Relaxed point defects in In2ZnSnN4 (I-42m)

Each is one defect in a periodic cell, named by the atoms that it adds and removes. Nearby atoms may have rearranged, and its site needn't be the most stable one. Unless it was free, the lattice is the bulk crystal's, which may come from another functional.

Zn in place of one In atom (In15N32Sn8Zn9, charge -1), loosely relaxed in r2SCAN:
64
Lattice="-9.7498 0 0 0 -9.7498 0 -4.8749 -4.8749 9.7858" pbc="T T T"
Zn -9.74 -9.719 0.029
Zn -4.878 -9.737 0.003
Sn -7.355 -7.318 0.027
Sn -2.39 -7.305 0.028
Zn -9.756 -4.905 0.026
Zn -4.866 -4.889 0.003
Sn -7.315 -2.436 0.003
Sn -2.433 -2.438 0.005
N -3.651 -8.531 1.146
N -6.098 -6.09 1.147
N -8.599 -8.478 1.2
N -1.148 -6.147 1.204
N -8.534 -3.656 1.155
N -3.647 -3.669 1.161
N -6.102 -1.204 1.159
N -1.215 -1.217 1.156
In -7.354 -9.71 2.433
Zn -9.745 -7.312 2.447
In -4.874 -7.311 2.432
In -2.395 -4.916 2.432
In -4.874 -2.436 2.441
In -2.398 -9.709 2.452
In -7.35 -4.916 2.453
In -9.749 -2.438 2.453
N -8.528 -10.964 3.741
N -3.641 -10.963 3.726
N -10.921 -8.463 3.683
N -6.096 -8.525 3.73
N -8.578 -6.16 3.687
N -3.653 -6.099 3.734
N -10.97 -3.662 3.739
N -6.107 -3.661 3.724
Sn -9.758 -9.704 4.857
Sn -4.874 -9.747 4.878
Zn -12.16 -7.321 4.859
Zn -7.337 -7.304 4.861
Sn -9.74 -4.92 4.859
Sn -4.876 -4.877 4.879
Zn -12.173 -2.434 4.879
Zn -7.324 -2.441 4.881
N -10.958 -10.955 6.033
N -6.097 -10.971 6.034
N -3.65 -8.526 6.038
N -6.101 -6.096 6.039
N -8.541 -3.668 6.035
N -3.652 -3.651 6.034
N -8.525 -8.525 6.052
N -10.975 -6.097 6.052
In -9.749 -12.186 7.336
In -4.875 -12.187 7.329
In -12.181 -9.751 7.334
In -7.312 -9.753 7.336
In -9.75 -7.312 7.341
In -4.874 -7.312 7.336
In -12.185 -4.871 7.336
In -7.316 -4.872 7.335
N -10.98 -13.396 8.638
N -6.086 -13.413 8.621
N -13.41 -10.962 8.617
N -8.516 -10.978 8.637
N -10.961 -8.537 8.639
N -6.084 -8.541 8.637
N -13.412 -6.085 8.633
N -8.535 -6.089 8.636

Sn in place of one N atom (In16N31Sn9Zn8, charge +1), loosely relaxed in r2SCAN:
64
Lattice="-9.7498 0 0 0 -9.7498 0 -4.8749 -4.8749 9.7858" pbc="T T T"
Zn -4.823 -9.741 0.001
Sn -7.241 -2.41 0.087
Sn -8.596 -9.05 0.827
N -1.24 -6.028 1.099
N -3.643 -8.501 1.157
N -6.031 -6.024 1.16
N -3.705 -3.744 1.181
N -8.517 -3.628 1.171
N -1.409 -1.36 1.204
N -5.91 -1.283 1.202
In -2.49 -9.744 2.48
In -9.944 -7.264 2.489
In -4.875 -7.302 2.454
In -7.311 -4.879 2.452
In -2.449 -4.878 2.458
In -4.786 -2.506 2.534
In -9.745 -2.421 2.458
In -7.066 -9.965 2.71
N -8.553 -6.145 3.694
N -10.997 -3.641 3.723
N -8.519 -11.063 3.85
N -3.639 -10.96 3.815
N -11.041 -8.533 3.8
N -6.011 -8.515 3.824
N -3.644 -6.099 3.751
N -6.077 -3.691 3.766
Sn -9.786 -4.883 4.843
Zn -12.163 -12.181 4.927
Sn -9.73 -9.734 4.879
Zn -7.299 -7.316 4.88
Zn -2.454 -7.27 4.922
Sn -4.844 -4.887 4.925
Zn -7.245 -2.485 4.929
Sn -4.791 -9.709 4.999
N -8.536 -3.681 5.938
N -10.963 -10.929 6.033
N -8.517 -8.503 6.029
N -6.059 -10.965 6.06
N -3.633 -8.404 6.128
N -10.983 -6.077 6.051
N -6.082 -6.103 6.06
N -3.636 -3.652 6.08
In -9.645 -12.133 7.212
In -7.427 -4.914 7.217
In -12.135 -9.665 7.306
In -7.273 -9.715 7.299
In -9.75 -7.3 7.311
In -4.839 -12.171 7.367
In -4.874 -7.238 7.419
In -12.116 -4.807 7.363
N -10.757 -13.371 8.522
N -6.273 -13.345 8.482
N -13.361 -10.862 8.56
N -8.541 -10.886 8.579
N -10.96 -8.47 8.638
N -6.064 -8.522 8.642
N -8.523 -6.115 8.624
N -13.401 -5.875 8.858
Zn -5.695 -5.107 9.536
Sn -11.965 -12.034 9.599
Sn -7.373 -12.118 9.757
Zn -14.573 -9.727 9.773
Zn -9.754 -9.718 9.756
Sn -7.428 -7.45 9.773

Sn in place of one N atom (In16N31Sn9Zn8, charge +3), loosely relaxed in r2SCAN:
64
Lattice="-9.7498 0 0 0 -9.7498 0 -4.8749 -4.8749 9.7858" pbc="T T T"
Zn -9.753 -4.745 0.011
Sn -6.837 -7.534 0.191
Sn -9.602 -7.679 0.353
N -1.283 -6.118 1.116
N -8.524 -3.654 1.14
N -1.279 -1.283 1.143
N -6.076 -1.23 1.123
N -3.738 -8.554 1.174
N -5.913 -6.006 1.208
N -3.677 -3.66 1.158
In -2.476 -9.784 2.411
In -7.207 -9.63 2.368
In -7.298 -4.887 2.41
In -9.707 -2.411 2.431
In -4.902 -2.44 2.444
In -2.476 -4.783 2.487
In -4.813 -7.28 2.57
In -10.071 -7.106 2.967
N -8.495 -10.866 3.633
N -3.662 -10.991 3.717
N -6.106 -3.666 3.718
N -10.935 -3.609 3.72
N -11.113 -8.623 3.84
N -6.065 -8.486 3.795
N -3.571 -6.081 3.804
N -8.505 -6.042 3.786
Zn -7.283 -12.134 4.792
Sn -9.743 -9.782 4.894
Sn -4.841 -9.75 4.876
Zn -7.299 -7.314 4.918
Sn -4.878 -4.865 4.877
Sn -9.727 -4.766 4.935
Zn -2.439 -2.421 4.854
Zn -12.245 -7.329 5.03
N -11 -10.986 6.031
N -6.11 -10.944 5.994
N -8.547 -8.52 6.013
N -10.941 -6.072 6.015
N -6.081 -6.082 6.048
N -3.625 -3.658 6.007
N -8.446 -3.578 6.008
N -3.637 -8.602 6.123
In -9.723 -12.157 7.247
In -4.87 -12.167 7.154
In -7.309 -9.731 7.28
In -4.884 -7.351 7.287
In -9.764 -7.323 7.306
In -7.338 -4.883 7.285
In -12.159 -4.85 7.307
In -12.176 -9.829 7.403
N -10.771 -13.497 8.521
N -6.139 -13.286 8.644
N -8.617 -10.865 8.556
N -6.083 -8.558 8.606
N -10.992 -8.532 8.611
N -13.394 -6.092 8.58
N -8.494 -6.126 8.583
N -13.383 -11.234 8.825
Zn -5.13 -5.325 9.533
Sn -7.612 -12.124 9.769
Zn -9.761 -9.661 9.766
Sn -7.355 -7.389 9.75
Sn -12.177 -7.31 9.777
Zn -9.694 -4.99 9.751

Sn in place of one N atom (In16N31Sn9Zn8, charge +5), loosely relaxed in r2SCAN:
64
Lattice="-9.7498 0 0 0 -9.7498 0 -4.8749 -4.8749 9.7858" pbc="T T T"
Zn -4.825 -4.833 0.032
Sn -2.43 -2.432 0.035
Zn -4.847 -9.733 0.087
Sn -2.445 -7.29 0.065
Zn -9.732 -4.845 0.086
Sn -7.289 -2.445 0.073
Sn -9.596 -9.593 0.393
N -3.622 -8.543 1.197
N -6.053 -6.052 1.218
N -1.167 -6.107 1.183
N -8.547 -3.619 1.202
N -3.639 -3.637 1.19
N -6.107 -1.165 1.19
N -1.2 -1.199 1.239
In -4.841 -7.317 2.469
In -2.419 -4.858 2.457
In -7.317 -4.841 2.472
In -4.854 -2.421 2.462
In -7.202 -9.848 2.644
In -2.472 -9.739 2.552
In -9.829 -7.221 2.613
In -9.738 -2.468 2.557
N -3.609 -6.108 3.741
N -6.11 -3.607 3.745
N -8.533 -10.972 3.813
N -3.655 -10.997 3.802
N -10.968 -8.53 3.797
N -6.081 -8.473 3.79
N -8.476 -6.096 3.781
N -10.998 -3.658 3.798
Sn -4.858 -4.859 4.765
Zn -12.167 -12.17 4.93
Zn -7.281 -12.186 4.949
Sn -4.852 -9.735 4.919
Zn -12.178 -7.278 4.93
Sn -9.739 -4.865 4.909
Sn -9.733 -9.729 4.952
Zn -7.304 -7.309 4.954
N -10.971 -10.963 6.078
N -6.114 -10.915 6.071
N -8.51 -8.502 6.092
N -3.608 -8.518 6.057
N -10.922 -6.119 6.066
N -8.544 -3.623 6.058
N -6.014 -6.012 6.168
N -3.718 -3.717 6.18
In -9.708 -12.123 7.345
In -12.119 -9.697 7.346
In -4.835 -11.953 7.358
In -7.333 -9.729 7.386
In -4.886 -7.512 7.374
In -9.734 -7.333 7.39
In -7.525 -4.894 7.365
Zn -4.884 -4.865 7.438
In -11.96 -4.839 7.353
N -10.892 -13.372 8.702
N -5.997 -13.441 8.708
N -8.514 -10.961 8.683
N -13.364 -10.88 8.699
N -6.095 -8.563 8.718
N -10.959 -8.513 8.696
N -8.564 -6.096 8.721
N -13.436 -5.995 8.706
Sn -12.043 -12.04 9.733

Sn in place of one N atom (In16N31Sn9Zn8, charge -1), loosely relaxed in r2SCAN:
64
Lattice="-9.7498 0 0 0 -9.7498 0 -4.8749 -4.8749 9.7858" pbc="T T T"
Sn -2.415 -7.299 0.009
Zn -9.735 -4.864 0
Sn -8.793 -8.729 1.099
N -6.002 -1.268 1.149
N -1.345 -1.35 1.127
N -3.644 -8.52 1.158
N -5.979 -5.984 1.174
N -1.284 -5.982 1.159
N -3.7 -3.686 1.156
N -8.517 -3.647 1.157
In -2.406 -9.74 2.424
In -9.744 -2.417 2.423
In -4.864 -7.307 2.459
In -7.307 -4.874 2.456
In -2.49 -4.823 2.47
In -4.834 -2.474 2.465
In -7.119 -9.914 2.655
In -9.931 -7.096 2.691
N -3.613 -10.989 3.727
N -10.993 -3.611 3.73
N -8.521 -11.071 3.833
N -6.005 -8.526 3.826
N -3.659 -6.074 3.766
N -8.524 -5.982 3.847
N -6.076 -3.657 3.756
N -11.088 -8.523 3.856
Zn -12.177 -12.173 4.92
Sn -4.786 -9.784 4.921
Sn -9.747 -9.747 4.862
Zn -7.313 -7.305 4.872
Sn -4.867 -4.862 4.931
Sn -9.785 -4.77 4.935
Zn -7.257 -2.478 4.935
Zn -2.484 -7.258 4.952
N -10.954 -10.955 6.042
N -8.524 -8.526 6.018
N -3.631 -8.523 6.038
N -6.105 -6.098 6.041
N -8.516 -3.613 6.043
N -6.048 -10.988 6.05
N -10.987 -6.039 6.054
N -3.64 -3.639 6.078
In -9.683 -12.129 7.306
In -7.3 -9.766 7.29
In -12.137 -9.687 7.302
In -4.918 -7.396 7.266
In -9.763 -7.301 7.286
In -7.383 -4.898 7.28
In -4.841 -12.182 7.397
In -12.185 -4.841 7.402
N -6.187 -13.417 8.538
N -13.402 -6.23 8.505
N -10.841 -13.374 8.566
N -13.369 -10.855 8.571
N -8.498 -10.938 8.627
N -6.109 -8.561 8.611
N -10.926 -8.513 8.622
N -8.555 -6.111 8.603
Zn -5.192 -5.262 9.439
Sn -12.009 -12.025 9.69
Sn -7.404 -7.404 9.741
Zn -9.727 -14.613 9.777
Zn -9.71 -9.719 9.756
Sn -12.166 -7.308 9.784

Sn in place of one N atom (In16N31Sn9Zn8, charge +2, atomic moments summing to 0.7 μB), loosely relaxed in r2SCAN:
64
Lattice="-9.7498 0 0 0 -9.7498 0 -4.8749 -4.8749 9.7858" pbc="T T T"
Sn -7.244 -2.434 0.079
Sn -8.543 -9.152 0.744
N -1.198 -6.068 1.114
N -3.644 -8.502 1.152
N -6.049 -6.031 1.154
N -3.711 -3.741 1.188
N -8.52 -3.634 1.171
N -1.411 -1.358 1.208
N -5.969 -1.233 1.202
In -4.882 -7.306 2.442
In -2.496 -9.739 2.48
In -9.894 -7.248 2.535
In -7.303 -4.869 2.456
In -2.441 -4.888 2.457
In -4.795 -2.484 2.526
In -9.752 -2.431 2.455
In -7.086 -10 2.794
N -8.524 -6.129 3.716
N -3.648 -6.106 3.737
N -10.995 -3.645 3.722
N -3.642 -10.953 3.81
N -11.013 -8.54 3.775
N -6.025 -8.508 3.817
N -6.076 -3.675 3.763
N -8.544 -11.082 3.868
Zn -12.165 -12.18 4.919
Sn -9.736 -9.738 4.897
Zn -7.291 -7.309 4.904
Zn -2.449 -7.267 4.906
Sn -9.776 -4.87 4.851
Sn -4.84 -4.884 4.911
Zn -7.247 -2.494 4.945
Sn -4.791 -9.702 4.995
N -10.973 -10.932 6.04
N -8.516 -8.504 6.032
N -10.974 -6.081 6.039
N -8.539 -3.672 5.967
N -6.064 -10.958 6.05
N -3.629 -8.396 6.112
N -6.074 -6.09 6.064
N -3.635 -3.65 6.065
In -9.657 -12.127 7.234
In -7.417 -4.909 7.225
In -4.836 -12.166 7.342
In -12.137 -9.653 7.298
In -7.272 -9.716 7.303
In -9.745 -7.295 7.31
In -12.111 -4.807 7.333
In -4.874 -7.241 7.411
N -10.79 -13.364 8.535
N -6.233 -13.344 8.511
N -13.384 -10.841 8.542
N -8.53 -10.889 8.59
N -10.949 -8.476 8.638
N -6.066 -8.518 8.644
N -8.527 -6.104 8.632
N -13.376 -5.881 8.845
Zn -5.74 -5.137 9.525
Sn -12.001 -11.998 9.578
Zn -9.702 -14.6 9.78
Sn -7.367 -12.119 9.767
Zn -14.58 -9.723 9.773
Zn -9.752 -9.728 9.758
Sn -7.436 -7.453 9.771

Sn in place of one N atom (In16N31Sn9Zn8, charge +4, atomic moments summing to 0.7 μB), loosely relaxed in r2SCAN:
64
Lattice="-9.7498 0 0 0 -9.7498 0 -4.8749 -4.8749 9.7858" pbc="T T T"
Sn -6.817 -7.345 0.012
Zn -0.001 -4.726 0.002
Sn -9.527 -7.676 0.348
N -1.217 -6.177 1.115
N -8.53 -3.649 1.141
N -6.096 -1.21 1.123
N -3.738 -8.555 1.168
N -5.936 -5.989 1.221
N -3.664 -3.669 1.163
N -1.279 -1.276 1.153
In -2.482 -9.781 2.415
In -7.319 -4.865 2.43
In -9.73 -2.426 2.435
In -4.894 -2.446 2.441
In -7.204 -9.743 2.47
In -4.827 -7.297 2.547
In -2.463 -4.805 2.49
In -10.049 -7.115 2.997
N -3.671 -10.988 3.718
N -8.526 -10.914 3.677
N -6.103 -3.661 3.716
N -10.941 -3.624 3.729
N -11.11 -8.627 3.837
N -6.094 -8.485 3.774
N -3.585 -6.095 3.781
N -8.501 -6.033 3.801
Zn -7.278 -2.407 4.813
Sn -9.755 -9.783 4.91
Sn -4.855 -9.749 4.87
Zn -7.308 -7.308 4.926
Sn -4.88 -4.875 4.865
Zn -2.445 -2.426 4.851
Zn -2.503 -7.32 5.014
Sn -9.73 -4.769 4.951
N -11.008 -10.994 6.038
N -6.12 -10.939 5.997
N -8.552 -8.52 6.019
N -10.948 -6.078 6.017
N -6.083 -6.084 6.044
N -3.632 -3.664 5.996
N -8.437 -3.595 6.028
N -3.658 -8.581 6.095
In -4.872 -12.171 7.135
In -9.702 -12.156 7.232
In -7.316 -9.73 7.291
In -4.895 -7.35 7.288
In -9.762 -7.315 7.312
In -12.181 -4.864 7.293
In -7.322 -4.896 7.3
In -12.177 -9.78 7.356
N -10.796 -13.497 8.515
N -8.612 -10.886 8.576
N -6.092 -8.556 8.613
N -10.988 -8.535 8.618
N -13.395 -6.102 8.577
N -8.504 -6.112 8.599
N -6.083 -13.295 8.683
N -13.384 -11.183 8.775
Zn -5.111 -5.339 9.551
Sn -7.577 -12.143 9.772
Zn -9.736 -9.646 9.764
Sn -7.356 -7.377 9.756
Sn -12.184 -7.313 9.773
Zn -9.707 -4.968 9.76

Sn in place of one Zn atom (In16N32Sn9Zn7, charge +2), loosely relaxed in r2SCAN:
64
Lattice="-9.7498 0 0 0 -9.7498 0 -4.8749 -4.8749 9.7858" pbc="T T T"
Sn -2.474 -7.272 0.024
Zn -4.871 -4.874 0.001
Sn -7.272 -2.473 0.025
N -8.53 -8.529 1.159
N -3.658 -8.536 1.151
N -6.088 -6.087 1.16
N -1.21 -6.088 1.151
N -8.538 -3.656 1.151
N -3.659 -3.657 1.16
N -6.089 -1.208 1.151
N -1.217 -1.217 1.159
In -7.274 -9.771 2.488
In -2.473 -9.726 2.489
In -9.77 -7.273 2.488
In -4.873 -7.306 2.454
In -7.306 -4.874 2.454
In -2.44 -4.874 2.455
In -9.726 -2.472 2.488
In -4.874 -2.439 2.455
N -8.529 -10.968 3.74
N -3.652 -10.98 3.745
N -10.968 -8.529 3.738
N -6.094 -8.518 3.742
N -8.516 -6.096 3.745
N -3.648 -6.099 3.742
N -10.978 -3.653 3.742
N -6.099 -3.649 3.739
Zn -12.182 -12.184 4.895
Sn -9.748 -9.748 4.899
Sn -4.874 -9.749 4.891
Zn -7.311 -7.313 4.896
Zn -2.436 -7.309 4.888
Sn -9.747 -4.874 4.891
Sn -4.874 -4.873 4.883
Zn -7.308 -2.437 4.887
N -10.974 -10.97 6.044
N -6.105 -10.966 6.041
N -8.525 -8.522 6.043
N -3.644 -8.527 6.04
N -10.969 -6.101 6.042
N -6.093 -6.089 6.046
N -3.657 -3.654 6.046
N -8.531 -3.641 6.04
In -9.75 -12.181 7.33
In -4.853 -12.148 7.295
In -12.182 -9.748 7.33
In -7.314 -9.744 7.328
In -9.747 -7.314 7.329
In -4.895 -7.347 7.294
In -12.15 -4.851 7.296
In -7.347 -4.892 7.295
N -10.964 -13.414 8.635
N -6.093 -13.402 8.628
N -13.415 -10.963 8.632
N -8.535 -10.959 8.622
N -10.959 -8.536 8.626
N -6.081 -8.531 8.634
N -13.403 -6.094 8.627
N -8.532 -6.08 8.632
Zn -9.747 -14.622 9.785
Sn -12.149 -12.148 9.759
Zn -14.622 -9.748 9.784
Sn -7.347 -7.346 9.758
Sn -14.622 -4.874 9.784

Sn in place of one In atom (In15N32Sn9Zn8, charge +1), relaxed in r2SCAN:
64
Lattice="-9.7498 0 0 0 -9.7498 0 -4.8749 -4.8749 9.7858" pbc="T T T"
N -6.096 -1.209 1.15
N -8.56 -8.487 1.196
N -3.66 -8.533 1.151
N -6.09 -6.089 1.151
N -1.189 -6.134 1.196
N -8.537 -3.658 1.153
N -3.654 -3.663 1.15
N -1.213 -1.214 1.154
In -2.448 -9.76 2.43
Sn -9.75 -7.313 2.443
In -4.874 -7.311 2.441
In -7.301 -4.865 2.43
In -9.748 -2.436 2.444
In -4.874 -2.437 2.443
In -7.301 -9.761 2.455
In -2.449 -4.865 2.454
N -8.525 -10.974 3.736
N -3.645 -10.967 3.737
N -10.926 -8.502 3.692
N -6.096 -8.525 3.73
N -8.571 -6.126 3.692
N -3.652 -6.099 3.734
N -10.971 -3.652 3.732
N -6.101 -3.659 3.735
Sn -9.729 -9.757 4.898
Sn -4.873 -9.747 4.887
Zn -7.3 -7.33 4.894
Zn -2.446 -7.295 4.895
Sn -9.768 -4.869 4.898
Sn -4.875 -4.878 4.889
Zn -7.308 -2.439 4.889
Zn -2.437 -2.437 4.888
N -10.97 -10.961 6.037
N -6.096 -10.968 6.038
N -8.527 -8.52 6.045
N -3.645 -8.522 6.035
N -10.973 -6.101 6.045
N -6.106 -6.101 6.036
N -8.529 -3.662 6.037
N -3.652 -3.654 6.038
In -9.749 -12.187 7.336
In -4.874 -12.188 7.325
In -12.185 -9.743 7.336
In -7.306 -9.749 7.335
In -9.75 -7.312 7.346
In -4.874 -7.312 7.337
In -12.193 -4.874 7.336
In -7.311 -4.879 7.337
N -10.972 -13.41 8.636
N -6.082 -13.41 8.628
N -13.415 -10.964 8.625
N -8.524 -10.965 8.634
N -10.965 -8.535 8.635
N -6.083 -8.544 8.639
N -13.415 -6.08 8.637
N -8.533 -6.089 8.632
Sn -12.18 -12.167 9.77
Sn -7.317 -12.207 9.773
Zn -14.606 -9.742 9.776
Zn -9.746 -9.748 9.78
Sn -12.19 -7.311 9.781
Sn -7.308 -7.313 9.782
Zn -9.748 -4.877 9.781
Zn -4.888 -4.881 9.78

In in place of one N atom (In17N31Sn8Zn8, charge +2), loosely relaxed in r2SCAN:
64
Lattice="-9.7498 0 0 0 -9.7498 0 -4.8749 -4.8749 9.7858" pbc="T T T"
Zn -4.853 -9.71 0.009
Sn -7.267 -2.49 0.055
In -8.237 -9.332 0.664
N -1.171 -6.108 1.129
N -3.654 -8.506 1.151
N -6.041 -5.984 1.159
N -8.542 -3.653 1.173
N -3.691 -3.698 1.19
N -1.341 -1.301 1.179
N -6.095 -1.169 1.195
In -4.896 -7.305 2.428
In -2.43 -4.898 2.443
In -2.471 -9.726 2.455
In -9.761 -7.272 2.496
In -7.293 -4.834 2.479
In -9.757 -2.429 2.455
In -4.83 -2.443 2.493
In -7.171 -10.001 2.945
N -10.957 -8.531 3.723
N -8.493 -6.104 3.735
N -3.66 -6.097 3.717
N -10.99 -3.657 3.716
N -3.629 -10.95 3.771
N -6.02 -8.502 3.83
N -6.083 -3.632 3.773
N -8.596 -11.14 3.942
Sn -9.769 -9.75 4.924
Zn -7.291 -7.3 4.921
Zn -2.427 -7.253 4.854
Sn -9.766 -4.864 4.86
Sn -4.849 -4.874 4.893
Zn -12.169 -2.439 4.892
Sn -4.771 -9.716 4.976
Zn -7.273 -2.518 5.006
N -6.069 -10.948 6.04
N -8.527 -8.511 6.035
N -10.97 -6.081 6.028
N -8.573 -3.682 6.047
N -3.646 -3.638 6.045
N -10.999 -10.956 6.06
N -3.602 -8.398 6.056
N -6.081 -6.074 6.063
In -9.728 -12.155 7.312
In -4.843 -12.162 7.33
In -7.292 -9.73 7.308
In -12.138 -9.637 7.28
In -9.744 -7.285 7.311
In -4.877 -7.288 7.349
In -7.394 -4.902 7.274
In -12.139 -4.818 7.295
N -13.453 -10.765 8.502
N -10.953 -13.351 8.639
N -6.157 -13.373 8.559
N -8.521 -10.928 8.607
N -10.927 -8.498 8.637
N -6.101 -8.498 8.63
N -8.562 -6.081 8.646
N -13.381 -5.978 8.747
Zn -5.531 -5.191 9.463
Sn -12.144 -11.866 9.644
Sn -7.337 -12.153 9.776
Zn -9.709 -9.722 9.763
Zn -4.893 -9.698 9.774
Sn -7.424 -7.394 9.774

In in place of one N atom (In17N31Sn8Zn8, charge +4), loosely relaxed in r2SCAN:
64
Lattice="-9.7498 0 0 0 -9.7498 0 -4.8749 -4.8749 9.7858" pbc="T T T"
Sn -2.611 -7.295 0.001
In -9.394 -7.763 0.378
N -1.166 -6.209 1.139
N -8.538 -3.655 1.145
N -6.121 -1.196 1.125
N -3.717 -8.553 1.164
N -5.972 -5.99 1.225
N -3.662 -3.672 1.169
N -1.279 -1.273 1.162
In -2.479 -9.775 2.428
In -9.751 -2.448 2.44
In -4.891 -2.443 2.44
In -7.251 -9.813 2.516
In -4.844 -7.314 2.51
In -7.334 -4.851 2.454
In -2.449 -4.842 2.47
In -9.998 -7.126 2.965
N -8.553 -10.964 3.717
N -3.673 -10.986 3.72
N -6.129 -8.497 3.736
N -6.1 -3.653 3.723
N -10.96 -3.643 3.735
N -11.088 -8.614 3.833
N -3.616 -6.098 3.752
N -8.497 -6.022 3.827
Zn -7.279 -2.433 4.85
Sn -9.757 -9.783 4.92
Sn -4.879 -9.752 4.856
Zn -7.31 -7.308 4.93
Sn -4.88 -4.876 4.866
Zn -2.452 -2.433 4.859
Zn -2.5 -7.292 4.97
Sn -9.744 -4.777 4.964
N -11.001 -10.998 6.045
N -6.125 -10.939 6.007
N -8.549 -8.522 6.029
N -3.68 -8.546 6.035
N -10.964 -6.076 6.033
N -6.085 -6.088 6.043
N -3.642 -3.662 6.006
N -8.442 -3.62 6.051
In -9.679 -12.159 7.241
In -4.874 -12.166 7.167
In -12.189 -9.722 7.286
In -7.319 -9.733 7.31
In -4.904 -7.361 7.287
In -9.759 -7.306 7.318
In -12.198 -4.861 7.307
In -7.305 -4.902 7.323
N -10.849 -13.457 8.554
N -8.582 -10.918 8.61
N -6.096 -8.555 8.628
N -10.981 -8.543 8.616
N -13.396 -6.126 8.571
N -8.521 -6.097 8.618
N -6.043 -13.34 8.698
N -13.391 -11.057 8.677
Zn -5.116 -5.356 9.54
Sn -11.718 -11.984 9.611
Zn -14.615 -9.653 9.78
Zn -9.711 -9.65 9.767
Sn -7.361 -7.369 9.763
Sn -12.19 -7.328 9.772
Zn -9.725 -4.927 9.776

In in place of one N atom (In17N31Sn8Zn8, charge +3, atomic moments summing to 0.7 μB), loosely relaxed in r2SCAN:
64
Lattice="-9.7498 0 0 0 -9.7498 0 -4.8749 -4.8749 9.7858" pbc="T T T"
Zn -4.812 -9.722 0.016
Sn -7.289 -2.569 0.022
In -7.853 -9.396 0.457
N -1.196 -6.105 1.129
N -3.663 -8.513 1.156
N -6.007 -5.94 1.217
N -8.559 -3.685 1.175
N -3.682 -3.658 1.187
N -1.296 -1.269 1.177
N -6.17 -1.171 1.171
In -9.735 -7.267 2.448
In -2.44 -4.891 2.445
In -2.454 -9.725 2.455
In -4.88 -7.31 2.454
In -7.31 -4.816 2.525
In -9.775 -2.448 2.45
In -4.839 -2.435 2.496
In -7.158 -10 3.001
N -10.932 -8.518 3.697
N -8.499 -6.112 3.742
N -3.663 -6.087 3.726
N -10.993 -3.663 3.724
N -3.636 -10.94 3.76
N -6.023 -8.491 3.844
N -6.101 -3.6 3.787
N -8.623 -11.115 3.905
Zn -2.417 -7.257 4.832
Sn -9.791 -9.747 4.929
Zn -7.309 -7.296 4.936
Sn -9.768 -4.875 4.86
Sn -4.87 -4.869 4.885
Zn -2.431 -2.442 4.873
Sn -4.78 -9.724 4.981
Zn -7.31 -2.509 5.026
N -6.082 -10.949 6.049
N -8.535 -8.526 6.038
N -3.607 -8.398 6.043
N -10.962 -6.1 6.023
N -3.659 -3.631 6.028
N -11.014 -10.977 6.06
N -6.097 -6.066 6.059
N -8.601 -3.682 6.076
In -12.166 -4.848 7.224
In -9.774 -12.176 7.337
In -4.859 -12.178 7.323
In -7.316 -9.744 7.322
In -12.16 -9.644 7.252
In -9.743 -7.295 7.317
In -4.904 -7.296 7.33
In -7.378 -4.89 7.298
N -13.488 -10.771 8.514
N -6.136 -13.383 8.579
N -8.548 -10.961 8.616
N -10.922 -8.547 8.624
N -6.122 -8.495 8.624
N -8.571 -6.076 8.644
N -11.095 -13.362 8.731
N -13.358 -6.033 8.699
Zn -5.381 -5.131 9.527
Sn -12.13 -11.707 9.688
Sn -7.334 -12.168 9.777
Zn -9.668 -9.705 9.771
Zn -4.942 -9.693 9.78
Sn -7.395 -7.35 9.781

In in place of one N atom (In17N31Sn8Zn8, charge +1, atomic moments summing to 0.7 μB), loosely relaxed in r2SCAN:
64
Lattice="-9.7498 0 0 0 -9.7498 0 -4.8749 -4.8749 9.7858" pbc="T T T"
Sn -7.27 -2.413 0.073
In -8.554 -9.105 0.767
N -1.189 -6.076 1.123
N -3.648 -8.505 1.154
N -6.024 -6.003 1.153
N -3.702 -3.729 1.196
N -8.525 -3.634 1.173
N -1.388 -1.351 1.194
N -5.997 -1.223 1.209
In -4.884 -7.303 2.441
In -2.481 -9.737 2.47
In -9.842 -7.31 2.499
In -7.306 -4.869 2.452
In -2.429 -4.894 2.451
In -4.818 -2.468 2.512
In -9.746 -2.427 2.461
In -7.124 -9.959 2.789
N -8.53 -6.127 3.715
N -3.649 -6.098 3.736
N -10.993 -3.643 3.725
N -3.635 -10.957 3.796
N -11.026 -8.534 3.789
N -6.014 -8.5 3.831
N -6.077 -3.674 3.761
N -8.551 -11.09 3.89
Zn -12.166 -12.181 4.918
Sn -9.747 -9.737 4.898
Zn -7.296 -7.303 4.904
Zn -2.453 -7.262 4.9
Sn -9.778 -4.877 4.851
Sn -4.845 -4.881 4.91
Zn -7.25 -2.502 4.946
Sn -4.791 -9.717 4.987
N -10.974 -10.936 6.046
N -8.523 -8.504 6.035
N -10.986 -6.073 6.046
N -8.536 -3.679 5.97
N -6.06 -10.968 6.054
N -3.626 -8.407 6.097
N -6.077 -6.089 6.063
N -3.638 -3.649 6.064
In -9.657 -12.129 7.24
In -7.412 -4.909 7.244
In -7.275 -9.722 7.298
In -12.132 -9.648 7.304
In -9.756 -7.29 7.312
In -4.826 -12.164 7.355
In -4.877 -7.266 7.388
In -12.131 -4.806 7.353
N -10.797 -13.359 8.538
N -6.202 -13.364 8.532
N -13.385 -10.826 8.543
N -8.519 -10.899 8.597
N -10.955 -8.464 8.647
N -6.077 -8.522 8.639
N -8.54 -6.104 8.637
N -13.42 -5.921 8.801
Zn -5.646 -5.197 9.475
Sn -12.003 -11.983 9.597
Zn -9.72 -14.594 9.781
Sn -7.349 -12.133 9.776
Zn -14.585 -9.725 9.773
Zn -9.737 -9.713 9.761
Sn -7.435 -7.442 9.77
